Relaxed structures from a DFT study of the aqueous equilibrium [Mn(C3H4N2)(H2O)5]²⁺ ⇌ [Mn(C3H4N2)(OH)(H2O)4]⁺ + H⁺; ligand, in any protonation state: pyrazole

They can include metastable forms and fragments. Learned potentials proposed many of the starting structures.

A dissolved species (3 C, 14 H, 1 Mn, 2 N and 5 O atoms, charge +2, sextet), relaxed in B3LYP-D4 in a continuum of water:
25
pbc="F F F"
Mn -0.192 -0.841 0.424
C -0.921 1.778 -1.346
C -0.31 2.928 -1.88
C 1.019 2.843 -1.478
N 1.14 1.708 -0.76
N -0.027 1.046 -0.668
H -1.955 1.445 -1.419
H -0.77 3.712 -2.476
H 1.873 3.495 -1.646
O 0.337 -2.028 -1.381
O -2.334 -1.18 -0.04
O 1.988 -0.583 0.907
O -0.205 -2.759 1.549
O -0.787 0.19 2.304
H 1.967 1.321 -0.307
H 0.687 -2.923 -1.246
H 0.929 -1.611 -2.028
H -2.967 -0.543 0.329
H -2.569 -1.263 -0.978
H 2.234 -0.45 1.837
H 2.607 -1.249 0.566
H 0.407 -2.843 2.298
H -1.064 -3.065 1.882
H -0.515 1.116 2.412
H -0.572 -0.244 3.145

A dissolved species (3 C, 16 H, 1 Mn, 2 N and 6 O atoms, charge +2, sextet), relaxed in B3LYP-D4 in a continuum of water:
28
pbc="F F F"
Mn 0.327 0.685 -0.193
C -1.878 -1.574 0.541
C -1.954 -2.896 1.015
C -0.63 -3.286 1.19
N 0.138 -2.238 0.834
N -0.6 -1.187 0.436
H -2.68 -0.888 0.273
H -2.847 -3.487 1.205
H -0.186 -4.217 1.536
O -1.326 1.166 -1.724
O 1.156 1.292 1.869
O 1.014 -0.357 -2.221
O 2.335 -0.532 0.15
O -1.377 1.827 1.022
O 1.392 2.465 -0.95
H 1.156 -2.151 0.825
H -1.836 1.978 -1.581
H -1.067 1.182 -2.658
H 0.582 1.958 2.278
H 2.058 1.641 1.938
H 1.27 0.261 -2.924
H 0.327 -0.915 -2.621
H 2.724 -0.737 -0.715
H 3.058 -0.183 0.694
H -1.564 2.726 0.707
H -2.235 1.373 0.992
H 0.936 2.993 -1.625
H 1.709 3.104 -0.29

A dissolved species (3 C, 12 H, 1 Mn, 2 N and 4 O atoms, charge +2, sextet), relaxed in B3LYP-D4 in a continuum of water:
22
pbc="F F F"
Mn 0.12 -0.815 -0.602
C -0.249 2.835 1.589
C -0.309 2.002 2.703
C -0.196 0.701 2.186
N -0.075 0.738 0.85
N -0.11 2.041 0.51
H -0.294 3.917 1.487
H -0.419 2.299 3.743
H -0.195 -0.255 2.707
O 0.14 0.776 -2.153
O 2.06 -1.518 -1.223
O 0.054 -2.421 0.884
O -1.624 -1.616 -1.571
H -0.035 2.303 -0.473
H -0.626 0.854 -2.745
H 0.922 0.829 -2.726
H 2.81 -0.904 -1.159
H 2.132 -1.928 -2.101
H 0.278 -3.319 0.589
H -0.747 -2.514 1.425
H -1.883 -2.536 -1.4
H -1.755 -1.47 -2.522

A dissolved species (3 C, 14 H, 1 Mn, 2 N and 5 O atoms, charge +2, sextet), relaxed in B3LYP-D4 in a continuum of water:
25
pbc="F F F"
Mn -0.461 0.671 0.431
C 1.621 -2.636 -1.402
C 1.412 -1.95 -2.594
C 0.714 -0.787 -2.221
N 0.513 -0.766 -0.897
N 1.069 -1.894 -0.421
H 2.112 -3.582 -1.183
H 1.722 -2.252 -3.592
H 0.35 0.031 -2.84
O 0.048 -0.755 2.098
O 1.459 1.75 0.762
O -2.437 -0.313 0.165
O -0.971 2.086 -1.193
O -1.455 2.016 1.894
H 1.027 -2.083 0.581
H -0.683 -1.173 2.581
H 0.669 -0.449 2.779
H 2.275 1.241 0.626
H 1.581 2.217 1.605
H -3.088 -0.237 0.882
H -2.431 -1.252 -0.083
H -1.909 2.305 -1.318
H -0.5 2.935 -1.216
H -1.412 2.971 1.726
H -1.226 1.907 2.831

A dissolved species (3 C, 12 H, 1 Mn, 2 N and 4 O atoms, charge +2, sextet), relaxed in B3LYP-D4 in a continuum of water:
22
pbc="F F F"
Mn 0.804 -0.215 -0.618
C -2.324 0.595 2.206
C -3.091 0.774 1.06
C -2.205 0.542 -0.005
N -0.983 0.242 0.459
N -1.078 0.28 1.802
H -2.569 0.667 3.264
H -4.145 1.036 1.006
H -2.385 0.575 -1.079
O 1.376 1.88 -0.934
O 0.831 -0.369 -2.764
O 0.492 -2.387 -0.638
O 2.38 -0.449 0.83
H -0.265 0.084 2.384
H 1.304 2.478 -0.172
H 2.231 2.083 -1.347
H 1.297 0.298 -3.295
H 1.003 -1.225 -3.191
H 0.266 -2.813 0.206
H 1.175 -2.95 -1.039
H 3.105 0.195 0.879
H 2.779 -1.321 0.985

A dissolved species with 12 outer waters (3 C, 38 H, 1 Mn, 2 N and 17 O atoms, charge +2, sextet), relaxed in B3LYP-D4 in a continuum of water:
61
pbc="F F F"
Mn -0.226 0.819 -0.352
C -0.532 3.584 -2.084
C 0.215 4.741 -2.382
C 1.415 4.574 -1.699
N 1.338 3.391 -1.057
N 0.165 2.775 -1.277
H -1.53 3.3 -2.41
H -0.077 5.581 -3.008
H 2.303 5.199 -1.624
O 0.59 -0.209 -2.153
O -2.276 0.655 -1.169
O 1.84 1.055 0.55
O -0.478 -1.057 0.777
O -1.047 1.824 1.509
H 2.025 2.929 -0.459
H 1.185 -0.988 -2.031
H 1.028 0.39 -2.809
H -2.903 0.554 -0.41
H -2.359 -0.146 -1.732
H 1.7 1.158 1.518
H 2.396 0.242 0.465
H 0.244 -1.263 1.432
H -1.314 -1.217 1.278
H -1.057 2.813 1.463
H -0.445 1.584 2.25
O -0.577 -3.232 -0.864
H -1.103 -2.898 -1.622
H -0.514 -2.437 -0.276
O -2.702 -1.893 2.174
H -2.512 -2.827 1.913
H -2.566 -1.861 3.134
O -1.799 -4.337 1.315
H -2.32 -5.147 1.202
H -1.446 -4.101 0.422
O 1.425 -1.697 2.562
H 1.142 -2.628 2.746
H 2.17 -1.731 1.921
O -1.753 -1.54 -2.784
H -0.885 -1.072 -2.792
H -2.014 -1.639 -3.712
O -1.156 4.55 1.33
H -0.97 4.862 0.43
H -0.501 5.002 1.884
O 0.382 -4.183 3.033
H -0.384 -4.311 2.425
H 0.968 -4.935 2.862
O 3.178 -1.339 0.464
H 4.144 -1.418 0.434
H 2.834 -1.844 -0.314
O -3.569 0.618 1.229
H -3.417 -0.296 1.544
H -2.754 1.096 1.499
O 1.944 -2.534 -1.642
H 2.359 -3.064 -2.338
H 1.093 -2.983 -1.41
O 1.736 1.452 -3.986
H 2.678 1.606 -3.815
H 1.336 2.336 -3.953
O 0.948 0.929 3.192
H 1.097 -0.045 3.178
H 1.308 1.252 4.031

A dissolved species (3 C, 13 H, 1 Mn, 2 N and 5 O atoms, charge +1, sextet), relaxed in B3LYP-D4 in a continuum of water:
24
pbc="F F F"
Mn 0.81 0.409 0.13
C -3.353 -0.444 0.43
C -3.187 -1.538 -0.416
C -1.814 -1.544 -0.73
N -1.194 -0.527 -0.12
N -2.141 0.126 0.576
H -4.232 -0.039 0.928
H -3.953 -2.232 -0.755
H -1.25 -2.229 -1.362
O 0.561 1.568 -1.822
O -0.091 1.701 1.447
O 1.43 -1.097 1.73
O 2.87 1.371 0.175
O 1.745 -1.151 -1.241
H -1.813 0.946 1.113
H 0.998 2.434 -1.849
H -0.362 1.744 -2.067
H 0.111 2.642 1.348
H 2.38 -1.291 1.785
H 1.178 -0.824 2.627
H 3.61 0.796 -0.078
H 3.132 1.761 1.025
H 2.188 -0.812 -2.034
H 2.377 -1.769 -0.84

A dissolved species (3 C, 11 H, 1 Mn, 2 N and 4 O atoms, charge +1, sextet), relaxed in B3LYP-D4 in a continuum of water:
21
pbc="F F F"
Mn 0.406 0.121 -1.207
C -0.005 -0.581 3.012
C -0.963 -1.517 2.637
C -0.995 -1.455 1.232
N -0.118 -0.545 0.784
N 0.47 -0.029 1.879
H 0.368 -0.272 3.987
H -1.555 -2.154 3.29
H -1.602 -2.02 0.528
O 1.612 -0.643 -2.575
O -1.36 -1.021 -2.032
O -0.622 2.03 -1.637
O 1.923 1.46 -0.11
H 1.183 0.692 1.76
H 2.511 -0.289 -2.609
H -1.409 -1.042 -3.001
H -2.245 -0.751 -1.737
H -1.402 2.222 -1.091
H -0.917 2.157 -2.554
H 1.863 2.408 -0.313
H 2.856 1.227 -0.242

A dissolved species (3 C, 9 H, 1 Mn, 2 N and 3 O atoms, charge +1, sextet), relaxed in B3LYP-D4 in a continuum of water:
18
pbc="F F F"
Mn 0.81 -0.89 -0.902
C -2.092 0.204 -0.156
C -2.762 0.844 0.901
C -1.799 0.994 1.894
N -0.655 0.467 1.418
N -0.81 -0.02 0.172
H -2.467 -0.106 -1.13
H -3.803 1.155 0.939
H -1.845 1.43 2.891
O 0.794 -2.614 -1.793
O 1.482 0.749 -2.135
O 2.13 -0.623 0.817
H 0.254 0.401 1.877
H 1.565 -2.84 -2.332
H 2.252 0.634 -2.716
H 1.581 1.628 -1.731
H 2.872 0 0.737
H 2.494 -1.413 1.249

A dissolved species (3 C, 13 H, 1 Mn, 2 N and 5 O atoms, charge +1, sextet), relaxed in B3LYP-D4 in a continuum of water:
24
pbc="F F F"
Mn 0.553 1.025 0.398
C -1.804 -2.331 -1.057
C -0.587 -2.99 -1.195
C 0.375 -2.056 -0.764
N -0.212 -0.912 -0.391
N -1.53 -1.101 -0.577
H -2.827 -2.641 -1.263
H -0.421 -4.002 -1.556
H 1.458 -2.158 -0.709
O 0.113 0.144 2.474
O 1.292 2.762 1.1
O -1.706 1.604 0.37
O 2.655 0.143 0.305
O 0.643 1.66 -1.806
H -2.17 -0.337 -0.351
H 0.179 -0.822 2.55
H 0.654 0.493 3.2
H 0.662 3.49 1.177
H -2.08 1.828 1.238
H -1.931 2.353 -0.205
H 2.777 -0.747 0.675
H 3.323 0.692 0.745
H 0.616 2.617 -1.966
H -0.034 1.284 -2.391

A dissolved species (3 C, 13 H, 1 Mn, 2 N and 5 O atoms, charge +1, sextet), relaxed in B3LYP-D4 in a continuum of water:
24
pbc="F F F"
Mn -0.179 0.712 -0.445
C 0.704 -2.367 2.248
C 0.135 -3.269 1.332
C -0.261 -2.456 0.265
N 0.054 -1.171 0.539
N 0.649 -1.117 1.761
H 1.146 -2.562 3.227
H 0.028 -4.348 1.429
H -0.75 -2.72 -0.673
O -1.149 0.032 -2.336
O -2.263 1.047 0.336
O -0.303 2.838 -1.145
O 1.777 0.584 -1.553
O 0.761 1.476 1.473
H -0.641 0.125 -3.158
H -2.031 0.388 -2.535
H -2.515 1.966 0.521
H -2.486 0.552 1.141
H 0.271 3.477 -0.693
H -0.165 2.994 -2.093
H 2.24 1.419 -1.727
H 2.441 0.002 -1.148
H 0.889 0.543 1.854
H 1.647 1.856 1.381

A dissolved species (3 C, 11 H, 1 Mn, 2 N and 4 O atoms, charge +1, sextet), relaxed in B3LYP-D4 in a continuum of water:
21
pbc="F F F"
Mn -0.881 -0.051 0.407
C 2.407 0.166 -2.118
C 3.218 0.205 -0.968
C 2.305 0.141 0.087
N 1.05 0.069 -0.412
N 1.114 0.084 -1.772
H 2.699 0.193 -3.169
H 4.303 0.269 -0.914
H 2.477 0.142 1.164
O -1.958 -1.902 0.704
O -0.235 -0.16 2.513
O -2.081 1.702 0.807
O -1.494 0.019 -1.741
H -2.719 -2.104 0.136
H -2.216 -2.164 1.603
H 0.582 0.317 2.734
H -0.868 0.067 3.213
H -2.407 1.867 1.707
H -2.824 1.9 0.213
H -0.542 0.012 -2.094
H -1.929 -0.77 -2.1

A dissolved species (3 C, 11 H, 1 Mn, 2 N and 4 O atoms, charge +1, sextet), relaxed in B3LYP-D4 in a continuum of water:
21
pbc="F F F"
Mn -1.122 0.402 -0.306
C 2.659 -0.599 1.479
C 3.213 0.043 0.376
C 2.108 0.458 -0.39
N 0.963 0.093 0.204
N 1.321 -0.545 1.334
H 3.112 -1.084 2.341
H 4.268 0.19 0.158
H 2.087 0.998 -1.335
O -0.551 0.933 -2.424
O -2.078 -1.331 -1.267
O -2.16 2.041 0.088
O -1.541 -0.773 1.619
H 0.589 -0.911 1.945
H 0.12 1.63 -2.505
H -1.286 1.225 -2.987
H -2.21 -1.293 -2.229
H -2.916 -1.657 -0.901
H -2.549 2.105 0.971
H -1.984 -1.633 1.532
H -2.044 -0.292 2.296

A dissolved species with 12 outer waters (3 C, 37 H, 1 Mn, 2 N and 17 O atoms, charge +1, sextet), relaxed in B3LYP-D4 in a continuum of water:
60
pbc="F F F"
Mn -0.245 -0.036 0.241
C -4.578 -0.361 -0.303
C -4.289 -1.665 -0.694
C -2.897 -1.786 -0.524
N -2.378 -0.64 -0.064
N -3.413 0.209 0.066
H -5.513 0.194 -0.261
H -4.987 -2.42 -1.048
H -2.25 -2.639 -0.713
O -0.55 1.48 -1.432
O -0.617 1.276 1.862
O 0.195 -1.743 1.714
O 1.941 0.682 0.356
O 0.36 -1.563 -1.253
H -3.26 1.183 0.377
H -0.674 2.408 -1.118
H -1.32 1.261 -2.004
H -1.453 1.761 1.758
H 1.178 -1.809 1.798
H -0.127 -1.412 2.591
H 2.505 0.653 -0.453
H 1.925 1.612 0.678
H 0.165 -1.37 -2.205
H 1.283 -1.901 -1.221
O 2.9 -1.582 1.595
H 3.558 -1.581 2.329
H 2.746 -0.647 1.331
O 4.731 -1.721 3.645
H 4.35 -1.48 4.505
H 5.492 -1.127 3.543
O -0.727 3.968 -0.325
H 0.026 3.854 0.31
H -0.568 4.793 -0.807
O -2.925 2.869 0.909
H -2.242 3.408 0.449
H -3.583 3.493 1.249
O 1.14 3.082 1.415
H 0.431 2.395 1.71
H 1.46 3.522 2.216
O -0.818 -0.393 3.838
H -0.751 0.343 3.139
H -0.186 -0.154 4.532
O -0.193 -0.901 -3.852
H 0.449 -0.153 -3.844
H -1.059 -0.459 -3.717
O 2.997 -2.359 -0.992
H 3.094 -2.247 -0.013
H 3.349 -3.234 -1.213
O 1.447 1.296 -3.374
H 2.223 0.91 -2.912
H 0.8 1.466 -2.653
O -2.503 0.596 -3.197
H -2.852 1.187 -3.883
H -3.271 0.092 -2.883
O 3.487 0.172 -1.861
H 3.464 -0.797 -1.669
H 4.422 0.424 -1.881
O -0.681 -4.28 1.037
H -0.819 -4.752 1.871
H -0.391 -3.377 1.307

A dissolved species with 12 outer waters (3 C, 37 H, 1 Mn, 2 N and 17 O atoms, charge +1, sextet), relaxed in B3LYP-D4 in a continuum of water:
60
pbc="F F F"
Mn -0.621 -0.353 -0.929
C -0.285 -4.09 1.057
C -0.766 -4.674 -0.121
C -0.967 -3.581 -0.978
N -0.629 -2.442 -0.349
N -0.205 -2.748 0.914
H 0.005 -4.562 1.997
H -0.943 -5.728 -0.325
H -1.335 -3.561 -2.003
O -1.435 -0.829 -2.934
O -2.648 -0.017 0.007
O -0.732 1.774 -1.559
O 1.535 -0.341 -1.608
O 0.206 -0.075 1.218
H -1.194 -0.191 -3.65
H -2.419 -0.839 -2.874
H -2.825 0.904 0.333
H -2.736 -0.603 0.802
H -0.257 2.442 -1
H -0.418 1.911 -2.466
H 1.978 0.505 -1.346
H 2.003 -1.044 -1.098
H 0.115 -1.034 1.462
H 1.174 0.107 1.291
O -0.488 0.774 -4.919
H -0.479 1.737 -4.81
H 0.448 0.483 -4.774
O 2.933 0.268 1.442
H 3.045 -0.625 1.051
H 3.034 0.904 0.697
O 0.688 2.563 4.632
H 1.024 3.455 4.807
H 1.494 2.013 4.457
O 2.586 -2.173 0.177
H 3.107 -2.97 0
H 1.732 -2.482 0.553
O 2.868 0.996 4.09
H 2.863 0.178 4.608
H 2.91 0.705 3.148
O 0.587 3.419 0.13
H 0.469 4.38 0.093
H 0.174 3.111 0.984
O -0.621 2.303 2.249
H -0.197 2.449 3.132
H -0.399 1.376 1.996
O 1.99 -0.209 -4.322
H 2.101 -1.094 -4.701
H 1.86 -0.356 -3.354
O 2.718 1.952 -0.709
H 2.024 2.596 -0.425
H 3.385 2.457 -1.198
O -3.021 2.493 0.979
H -2.226 2.523 1.564
H -3.782 2.547 1.576
O -4.078 -0.87 -2.181
H -4.662 -0.172 -2.51
H -3.71 -0.522 -1.333
O -2.661 -1.736 2.132
H -2.533 -1.282 2.979
H -1.782 -2.119 1.918
